Relaxed surfaces of Hf2AuC (P63/mmc)

Miller indices refer to the conventional cell with roughly a = 3.3 Å, c = 14.0 Å. A slab's termination, or an adsorbate's site, needn't be the most stable one. Unless it was free, the lattice is the bulk crystal's, which may come from another functional.

A (0001) slab (2 Au, 2 C and 4 Hf atoms), relaxed in r2SCAN with the first 3 atoms held:
8
Lattice="3.2813 0 0 -1.6407 2.8417 0 0 0 26.8189" pbc="T T F"
Au 1.641 0.947 12.294
Hf 0 1.894 14.525
C 0 0 15.806
Hf 1.641 0.947 7.522
C 0 0 8.768
Hf 0 1.894 10.046
Hf 1.641 0.947 17.04
Au 0 1.894 19.146

A (10-10) slab (8 Au, 8 C and 16 Hf atoms), relaxed in r2SCAN:
32
Lattice="3.2813 0 0 0 14.0504 0 0 0 27.3141" pbc="T T F"
Au 1.641 3.513 7.263
Hf 0 1.555 8.716
Hf 0 5.47 8.716
C 1.641 0.2 9.382
C 1.641 6.825 9.382
Hf 0 8.177 10.316
Hf 0 12.899 10.316
Au 0 3.513 10.671
Au 1.641 10.538 11.061
Hf 1.641 1.311 11.408
Hf 1.641 5.714 11.408
C 0 0.002 12.247
C 0 7.023 12.247
Hf 1.641 8.296 13.141
Hf 1.641 12.779 13.141
Au 1.641 3.513 13.387
Au 0 10.538 13.927
Hf 0 1.271 14.173
Hf 0 5.754 14.173
C 1.641 7.028 15.067
C 1.641 14.048 15.067
Hf 0 8.336 15.906
Hf 0 12.74 15.906
Au 0 3.513 16.253
Au 1.641 10.538 16.643
Hf 1.641 1.152 16.998
Hf 1.641 5.873 16.998
C 0 7.225 17.932
C 0 13.851 17.932
Hf 1.641 8.58 18.598
Hf 1.641 12.496 18.598
Au 0 10.538 20.051

A (10-11) slab (8 Au, 8 C and 16 Hf atoms), relaxed in r2SCAN with the first 13 atoms held:
32
Lattice="3.2813 0 0 1.6407 14.3349 0 0 0 27.0916" pbc="T T F"
C 3.281 5.759 11.468
Au 1.641 2.128 11.7
Hf 1.641 14.088 12.186
Hf 1.641 6.827 12.65
C 3.281 12.645 12.86
Hf 3.281 4.128 13.071
Hf 1.641 11.201 13.535
Au 3.281 8.826 14.021
C 1.641 5.196 14.253
Au 3.281 1.565 14.485
Hf 3.281 13.525 14.971
Hf 3.281 6.264 15.435
C 1.641 12.082 15.646
Hf 3.281 5.238 7.749
C 1.641 6.339 8.645
Au 3.281 2.691 8.893
Hf 1.641 0.358 9.525
Hf 3.281 7.376 9.915
C 1.641 13.251 10.055
Hf 1.641 4.664 10.309
Hf 3.281 11.803 10.767
Au 1.641 9.426 11.147
Hf 1.641 3.64 15.925
Hf 3.281 10.615 16.233
Au 1.641 8.285 16.567
C 3.281 4.75 17.128
Au 1.641 0.726 17.292
Hf 1.641 12.739 17.784
Hf 1.641 5.936 18.087
C 3.281 11.299 18.459
Hf 1.641 9.82 18.842
Au 3.281 7.601 19.858

A (10-12) slab (8 Au, 8 C and 16 Hf atoms), relaxed in r2SCAN:
32
Lattice="3.2813 0 0 0 15.1563 0 0 0 25.6201" pbc="T T F"
Hf 0 4.584 7.64
Au 0 1.902 8.212
C 1.641 5.399 8.769
Hf 1.641 14.808 8.806
C 0 13.261 8.96
Au 0 9.382 9.307
Hf 1.641 11.734 9.302
Hf 1.641 3.397 10.107
Hf 0 6.167 10.203
Hf 0 13.558 11.264
Au 1.641 0.727 11.36
C 0 4.293 11.447
C 1.641 11.989 11.5
Au 1.641 8.008 11.72
Hf 0 10.459 11.854
Hf 1.641 5.173 12.755
Hf 0 2.524 12.865
Hf 1.641 12.394 13.766
Au 0 14.846 13.9
C 0 10.864 14.121
C 1.641 3.404 14.174
Au 0 6.97 14.26
Hf 1.641 9.295 14.356
Hf 1.641 1.53 15.418
Hf 0 4.3 15.513
Hf 0 11.119 16.319
Au 1.641 13.472 16.313
C 1.641 9.592 16.66
Hf 0 8.045 16.814
C 0 2.298 16.851
Au 1.641 5.795 17.408
Hf 1.641 3.113 17.98
